Relaxed surfaces of RbN5Zr2Hf2 (P63/mmc)

Miller indices refer to the conventional cell with roughly a = 3.3 Å, c = 29.3 Å. A slab's termination, or an adsorbate's site, needn't be the most stable one. Unless it was free, the lattice is the bulk crystal's, which may come from another functional.

A (0001) slab (8 Hf, 20 N, 4 Rb and 8 Zr atoms), relaxed in r2SCAN:
40
Lattice="3.2613 0 0 0 5.6487 0 0 0 45.1772" pbc="T T F"
Rb 1.631 0.863 8.059
N 0 1.862 10.247
N 1.631 4.737 10.295
Hf 1.631 2.842 11.132
Hf 0 5.642 11.215
N 0 3.761 12.632
N 1.631 0.955 12.656
Zr 0 1.892 13.976
Zr 1.631 4.704 13.992
N 0 0.01 15.257
N 1.631 2.822 15.259
Zr 1.631 0.946 16.542
Zr 0 3.771 16.541
N 0 1.886 17.915
N 1.631 4.711 17.914
Hf 0 0.004 19.326
Hf 1.631 2.829 19.324
N 1.631 0.945 20.291
N 0 3.769 20.29
Rb 0 1.887 22.588
Rb 1.631 4.711 22.589
N 1.631 0.945 24.887
N 0 3.769 24.887
Hf 0 0.004 25.853
Hf 1.631 2.829 25.851
N 0 1.886 27.263
N 1.631 4.71 27.262
Zr 1.631 0.947 28.637
Zr 0 3.77 28.635
N 1.631 2.834 29.92
N 0 5.647 29.918
Zr 0 1.88 31.185
Zr 1.631 4.717 31.201
N 1.631 0.937 32.545
N 0 3.78 32.521
Hf 0 0.018 34.045
Hf 1.631 2.818 33.962
N 0 1.913 34.882
N 1.631 4.687 34.93
Rb 0 3.687 37.119

A (10-13) slab (16 Hf, 40 N, 8 Rb and 16 Zr atoms), relaxed in r2SCAN with the first 49 atoms held:
80
Lattice="3.2613 0 0 1.6306 30.4786 0 0 0 31.5965" pbc="T T F"
Zr 3.261 10.226 12.158
N 1.631 8.641 12.68
Hf 1.631 15.602 12.734
N 3.261 26.553 12.963
N 1.631 23.749 13.132
Hf 3.261 7.025 13.192
N 3.261 13.986 13.247
N 3.261 21.207 13.376
N 1.631 5.836 13.828
Zr 1.631 12.4 13.768
Rb 3.261 3.367 14.094
Hf 3.261 30.449 14.091
Zr 1.631 27.509 14.22
N 3.261 10.921 14.32
Zr 3.261 24.811 14.419
Rb 3.261 18.475 14.546
Hf 1.631 21.871 14.549
N 1.631 16.005 14.811
Zr 1.631 9.441 14.871
N 3.261 0.635 15.263
N 3.261 7.855 15.393
Hf 3.261 14.817 15.447
N 3.261 28.571 15.507
N 1.631 25.768 15.676
N 3.261 22.964 15.845
Hf 1.631 6.24 15.905
N 1.631 13.201 15.96
N 1.631 20.421 16.089
N 3.261 5.051 16.541
Zr 3.261 11.615 16.481
Rb 1.631 2.581 16.807
Hf 1.631 29.664 16.804
Zr 3.261 26.724 16.933
N 1.631 10.136 17.033
Zr 1.631 24.026 17.132
Rb 1.631 17.69 17.259
Hf 3.261 21.086 17.262
N 3.261 15.22 17.524
Zr 3.261 8.656 17.585
N 3.261 30.329 17.976
N 1.631 7.07 18.106
Hf 1.631 14.032 18.16
N 1.631 27.786 18.22
N 3.261 24.982 18.389
Hf 3.261 5.454 18.618
N 1.631 22.179 18.558
N 3.261 12.416 18.673
Zr 1.631 10.83 19.194
N 1.631 4.266 19.254
N 3.261 22.73 8.123
Rb 3.261 19.877 8.227
Hf 1.631 23.288 9.084
N 1.631 17.414 9.422
Hf 3.261 16.386 10.04
N 3.261 24.567 10.638
N 1.631 14.605 10.665
N 1.631 21.917 10.675
Zr 3.261 13.223 11.208
N 1.631 11.656 11.521
Rb 1.631 19.256 11.595
Hf 3.261 22.558 11.764
Zr 1.631 25.403 11.757
N 3.261 16.772 12.099
Zr 1.631 26.077 19.577
Hf 3.261 28.942 19.64
N 3.261 9.413 19.832
Zr 3.261 23.323 19.762
Rb 3.261 1.73 19.968
Zr 1.631 7.852 20.133
N 3.261 26.926 20.646
N 3.261 6.472 20.674
N 1.631 29.512 20.721
N 1.631 24.249 20.943
Hf 1.631 4.743 21.309
N 3.261 3.788 22.042
Zr 3.261 25.704 22.313
Hf 1.631 28.768 22.743
N 1.631 26.569 23.118
N 3.261 29.621 23.459
Rb 1.631 1.884 23.736

A (10-12) slab (16 Hf, 40 N, 8 Rb and 16 Zr atoms), relaxed in r2SCAN with the first 31 atoms held:
80
Lattice="3.2613 0 0 0 29.8172 0 0 0 26.8636" pbc="T T F"
Zr 1.631 26.61 11.434
N 0 3.146 11.701
Hf 1.631 8.786 11.83
Hf 0 23.694 11.83
Zr 0 14.192 11.915
Rb 1.631 20.312 12.137
N 1.631 0.637 12.176
N 0 7.66 12.572
N 1.631 12.768 12.599
N 0 17.876 12.625
N 0 27.677 12.599
N 1.631 24.9 13.022
Rb 1.631 5.225 13.061
Zr 0 11.345 13.283
Hf 0 1.842 13.367
Hf 1.631 16.751 13.367
N 0 22.391 13.496
Zr 1.631 28.743 13.763
N 1.631 9.813 13.946
N 0 15.188 14.024
Zr 0 26.075 14.207
N 1.631 2.611 14.474
Hf 0 8.251 14.604
Hf 1.631 23.159 14.604
Zr 1.631 13.657 14.688
N 0 0.101 14.949
Rb 0 19.777 14.91
N 1.631 7.125 15.345
N 0 12.233 15.372
N 1.631 17.341 15.399
N 1.631 27.142 15.372
N 0 25.02 7.952
Zr 1.631 1.431 8.072
N 1.631 10.72 8.661
Zr 0 26.997 8.67
N 1.631 3.183 8.773
N 0 16.112 8.82
Rb 0 20.703 8.754
Hf 1.631 24.504 9.128
Rb 0 5.612 9.249
Hf 0 9.431 9.195
Zr 1.631 15.023 9.256
N 0 0.98 9.403
N 1.631 8.181 9.824
N 1.631 28.177 9.834
N 0 13.342 9.938
N 1.631 18.682 9.968
Zr 1.631 11.877 10.243
Hf 0 17.578 10.436
N 0 25.519 10.465
N 1.631 22.994 10.618
Hf 1.631 2.41 10.703
Zr 0 29.276 10.89
N 0 10.405 11.127
N 1.631 15.586 11.309
N 0 24.38 15.797
Zr 1.631 10.779 15.964
Hf 1.631 1.303 16.065
Rb 0 4.652 16.079
Hf 0 16.214 16.064
N 1.631 21.799 16.206
N 0 9.355 16.688
Zr 0 28.204 16.662
N 1.631 14.67 16.784
N 0 2.036 17.245
Hf 0 22.837 17.271
Zr 1.631 25.512 17.298
Hf 1.631 7.584 17.429
Zr 0 13.059 17.423
N 1.631 29.5 17.725
N 0 26.633 17.889
N 0 6.596 18.136
N 1.631 11.608 18.108
Rb 1.631 19.105 18.087
N 0 16.729 18.21
N 1.631 23.731 18.246
Zr 0 10.221 18.579
Hf 0 0.731 18.675
Hf 1.631 15.549 18.677
Rb 1.631 5.006 19.856

A (10-11) slab (16 Hf, 40 N, 8 Rb and 16 Zr atoms), relaxed in r2SCAN with the first 31 atoms held:
80
Lattice="3.2613 0 0 1.6306 29.4131 0 0 0 26.9308" pbc="T T F"
Zr 3.261 15.652 11.352
N 1.631 26.417 11.444
N 3.261 19.388 11.712
Zr 3.261 0.9 11.82
Hf 1.631 10.262 11.777
N 3.261 4.636 12.181
N 1.631 14.3 12.167
N 3.261 23.964 12.153
Zr 3.261 27.699 12.514
N 3.261 9.212 12.622
Hf 1.631 18.337 12.556
N 1.631 2.182 12.89
Zr 3.261 12.947 12.982
Hf 1.631 24.833 13.183
Rb 1.631 6.833 13.338
N 3.261 16.843 13.358
N 1.631 28.871 13.573
N 1.631 11.485 13.787
Rb 3.261 21.495 13.807
Hf 3.261 3.495 13.962
Zr 1.631 15.381 14.163
N 3.261 26.146 14.256
N 1.631 19.116 14.523
Zr 1.631 0.629 14.631
Hf 3.261 9.991 14.589
N 1.631 4.365 14.992
N 3.261 14.029 14.978
N 1.631 23.692 14.965
Zr 1.631 27.428 15.325
N 1.631 8.941 15.433
Hf 3.261 18.066 15.368
Rb 3.261 22.109 7.661
N 1.631 29.341 8.295
N 1.631 11.947 8.458
Hf 3.261 3.714 8.579
Zr 1.631 16.115 8.716
Zr 1.631 0.89 8.914
N 1.631 19.766 8.935
N 3.261 26.535 8.906
Hf 3.261 10.728 9.091
N 1.631 4.707 9.28
N 3.261 14.738 9.364
N 1.631 23.822 9.386
Zr 1.631 27.524 9.477
Hf 3.261 18.85 9.642
N 1.631 9.512 9.84
Zr 1.631 13.22 9.972
Rb 3.261 7.17 10.057
Hf 3.261 24.775 10.114
N 3.261 2.417 10.153
N 1.631 17 10.543
N 3.261 11.801 10.94
N 3.261 29.171 10.877
Rb 1.631 21.749 11.014
Hf 1.631 3.746 11.251
N 3.261 1.812 15.533
Zr 1.631 12.641 15.673
Hf 3.261 24.598 15.901
Rb 3.261 6.572 16.133
N 1.631 16.515 16.188
N 3.261 28.625 16.311
N 3.261 11.299 16.542
Hf 1.631 3.533 17.035
N 1.631 25.944 17
Rb 1.631 21.161 17.108
Zr 3.261 15.083 17.153
N 3.261 18.802 17.305
Zr 3.261 0.732 17.435
Hf 1.631 9.462 17.498
N 1.631 13.574 17.723
N 3.261 4.457 17.771
N 3.261 23.635 17.912
Hf 1.631 17.577 18.049
Zr 3.261 27.328 18.042
N 1.631 1.669 18.125
N 3.261 8.533 18.199
Zr 3.261 12.202 18.35
Hf 1.631 24.629 18.59
N 3.261 16.358 18.671
Rb 1.631 6.258 19.476

A (10-10) slab (16 Hf, 40 N, 8 Rb and 16 Zr atoms), relaxed in r2SCAN:
80
Lattice="3.2613 0 0 0 29.2772 0 0 0 27.1974" pbc="T T F"
Rb 1.631 22.132 8.118
N 0 14.567 8.228
Hf 0 10.724 8.26
Hf 0 3.823 8.399
Zr 1.631 13.53 8.763
N 1.631 9.685 8.906
N 1.631 4.873 9.017
Zr 1.631 1.204 9.103
N 1.631 17.31 9.185
N 1.631 26.751 9.254
Rb 0 7.273 9.483
Zr 0 16.215 9.579
N 0 20.111 9.605
N 0 24.002 9.768
N 0 11.924 9.901
Zr 0 27.752 9.864
N 0 2.632 10.083
Hf 1.631 19.13 10.215
Hf 1.631 24.967 10.411
N 1.631 14.548 10.783
N 1.631 0 10.944
Hf 1.631 10.508 10.959
Hf 1.631 4.027 11.104
Zr 0 13.276 11.649
Rb 0 21.99 11.587
Zr 0 1.291 11.808
N 0 9.559 11.81
N 0 17.08 11.762
N 0 26.74 11.863
N 0 5 11.968
N 1.631 19.624 12.391
Zr 1.631 15.979 12.515
N 1.631 12.009 12.598
N 1.631 24.263 12.565
Zr 1.631 27.94 12.677
N 1.631 2.58 12.803
Rb 1.631 7.285 12.75
Hf 0 18.727 13.243
Hf 0 25.155 13.398
N 0 14.586 13.49
N 0 29.225 13.708
Hf 0 10.516 13.8
Hf 0 4.089 13.955
N 1.631 17.219 14.395
Rb 1.631 21.923 14.447
Zr 1.631 13.301 14.52
N 1.631 9.624 14.632
N 1.631 26.647 14.6
Zr 1.631 1.34 14.682
N 1.631 4.986 14.806
N 0 19.639 15.229
N 0 12.101 15.334
N 0 2.441 15.436
Zr 0 15.929 15.389
N 0 24.197 15.388
Zr 0 27.915 15.548
Rb 0 7.352 15.61
Hf 1.631 18.665 16.094
Hf 1.631 25.147 16.238
N 1.631 14.639 16.253
N 1.631 29.187 16.414
Hf 1.631 10.329 16.786
Hf 1.631 4.491 16.982
N 0 17.27 17.115
Zr 0 13.114 17.333
N 0 26.563 17.296
N 0 9.364 17.429
Zr 0 1.576 17.618
N 0 5.472 17.592
Rb 0 21.912 17.714
N 1.631 12.113 17.944
N 1.631 2.671 18.013
Zr 1.631 15.843 18.094
N 1.631 19.512 18.181
N 1.631 24.323 18.292
Zr 1.631 28.169 18.434
Hf 0 18.462 18.799
Hf 0 25.362 18.937
N 0 29.206 18.97
Rb 1.631 7.494 19.08
